Relaxed surfaces of Ba2Be2P3 (C2/m)

Miller indices refer to the conventional cell with roughly a = 16.8 Å, b = 4.0 Å, c = 11.5 Å, beta = 124.5°. A slab's termination, or an adsorbate's site, needn't be the most stable one. Unless it was free, the lattice is the bulk crystal's, which may come from another functional.

A (20-1) slab (8 Ba, 8 Be and 12 P atoms), relaxed in r2SCAN+rVV10:
28
Lattice="3.9411 0 0 1.9706 9.8552 0 0 0 32.8293" pbc="T T F"
P 1.971 8.004 7.928
Be 3.941 8.898 8.276
Be 1.971 9.352 9.502
Ba 3.941 6.324 10
P 1.971 0.257 10.13
Ba 3.941 2.3 11.45
P 1.971 4.598 11.959
P 1.971 6.711 12.446
Ba 3.941 8.96 13.209
Ba 3.941 5.135 14.466
P 3.941 1.249 14.612
Be 1.971 2.135 15.082
Be 1.971 9.415 16.177
P 3.941 8.218 16.255
P 1.971 3.582 16.575
Be 3.941 2.384 16.652
Be 3.941 9.665 17.748
P 3.941 0.695 18.217
Ba 1.971 6.665 18.363
Ba 1.971 2.839 19.621
P 3.941 5.088 20.383
P 3.941 7.201 20.87
Ba 1.971 9.5 21.379
P 1.971 1.688 22.699
Ba 1.971 5.475 22.829
Be 3.941 2.448 23.327
Be 1.971 2.902 24.553
P 3.941 3.796 24.901
